Relaxed structures: Al0.1875Ga0.8125Sb/In0.0625Al0.9375Sb on In0.0625Al0.9375Sb(001)

Each layer is strained to the substrate's lattice, and an alloy is one quasirandom cell.

Bulk Al0.1875Ga0.8125Sb, strained in its (001) plane (Al0.1875Ga0.8125Sb), relaxed in r2SCAN+rVV10:
{"group": "Pmm2", "cell": {"a": 8.75, "b": 8.75, "c": 12.12}, "sites": [["Al", "1a", 0, 0, 0.0625], ["Al", "1a", 0, 0, 0.5623], ["Al", "1b", 0, 0.5, 0.5623], ["Ga", "1b", 0, 0.5, 0.0623], ["Ga", "1c", 0.5, 0, 0.0626], ["Ga", "1c", 0.5, 0, 0.5626], ["Ga", "1d", 0.5, 0.5, 0.0625], ["Ga", "1d", 0.5, 0.5, 0.5626], ["Ga", "4i", 0.2508, 0.2502, 0.3122], ["Ga", "4i", 0.2509, 0.2503, 0.8129], ["Sb", "2e", 0.251, 0, 0.6881], ["Sb", "2e", 0.2513, 0, 0.1878], ["Sb", "2f", 0.2503, 0.5, 0.1872], ["Sb", "2f", 0.2513, 0.5, 0.6878], ["Sb", "2g", 0, 0.25, 0.4363], ["Sb", "2g", 0, 0.251, 0.9369], ["Sb", "2h", 0.5, 0.25, 0.9381], ["Sb", "2h", 0.5, 0.2503, 0.4378]]}

A superlattice of the two layers (26 Al, 20 Ga, 2 In and 48 Sb atoms), relaxed in r2SCAN:
96
Lattice="8.7497 0 0 0 8.7497 0 0 0 36.7389" pbc="T T T"
Al 0 0 0.737
Ga 4.375 0 0.744
Ga 0 4.375 0.746
Ga 4.375 4.375 0.774
Sb 2.196 0 2.262
Sb 6.554 0 2.262
Sb 2.184 4.375 2.269
Sb 6.566 4.375 2.269
Ga 2.193 2.187 3.778
Ga 6.557 2.187 3.778
Ga 2.193 6.563 3.778
Ga 6.557 6.563 3.777
Sb 0 2.186 5.283
Sb 4.375 2.189 5.299
Sb 0 6.564 5.283
Sb 4.375 6.561 5.299
Al 0 0 6.807
Ga 4.375 0 6.814
Al 0 4.375 6.806
Ga 4.375 4.375 6.814
Sb 2.193 0 8.329
Sb 6.557 0 8.329
Sb 2.196 4.375 8.329
Sb 6.553 4.375 8.329
Ga 2.193 2.188 9.842
Ga 6.556 2.188 9.842
Ga 2.193 6.562 9.842
Ga 6.556 6.562 9.842
Sb 0 2.193 11.35
Sb 4.375 2.18 11.355
Sb 0 6.557 11.35
Sb 4.375 6.569 11.355
Ga 4.375 4.375 12.843
Al 0 0 12.879
Ga 4.375 0 12.877
Ga 0 4.375 12.866
Sb 2.198 0 14.4
Sb 6.552 0 14.4
Sb 2.205 4.375 14.36
Sb 6.545 4.375 14.36
Ga 2.208 2.204 15.891
Ga 6.542 2.204 15.891
Ga 2.208 6.546 15.891
Ga 6.542 6.546 15.891
Sb 4.375 2.193 17.443
Sb 0 2.271 17.361
Sb 0 6.479 17.361
Sb 4.375 6.557 17.443
In 0 0 18.98
Al 4.375 0 18.975
Al 0 4.375 18.976
Al 4.375 4.375 18.983
Sb 2.186 4.375 20.521
Sb 6.564 4.375 20.521
Sb 2.272 0 20.596
Sb 6.477 0 20.596
Al 2.199 2.203 22.086
Al 6.55 2.203 22.086
Al 2.199 6.546 22.086
Al 6.551 6.546 22.086
Sb 0 2.188 23.609
Sb 4.375 2.198 23.63
Sb 0 6.562 23.609
Sb 4.375 6.552 23.63
Al 0 4.375 25.15
Al 0 0 25.151
Al 4.375 0 25.154
Al 4.375 4.375 25.154
Sb 2.187 0 26.694
Sb 6.563 0 26.694
Sb 2.197 4.375 26.677
Sb 6.553 4.375 26.677
Al 2.202 2.198 28.219
Al 6.547 2.198 28.219
Al 2.202 6.552 28.219
Al 6.547 6.552 28.219
Sb 0 2.269 29.711
Sb 0 6.481 29.711
Sb 4.375 2.186 29.783
Sb 4.375 6.564 29.783
In 0 0 31.335
Al 4.375 0 31.329
Al 0 4.375 31.327
Al 4.375 4.375 31.321
Sb 2.191 4.375 32.865
Sb 6.559 4.375 32.865
Sb 2.274 0 32.953
Sb 6.476 0 32.953
Al 2.203 2.21 34.437
Al 6.547 2.21 34.437
Al 2.203 6.54 34.437
Al 6.547 6.54 34.437
Sb 0 2.198 35.95
Sb 0 6.552 35.95
Sb 4.375 2.207 35.985
Sb 4.375 6.543 35.986
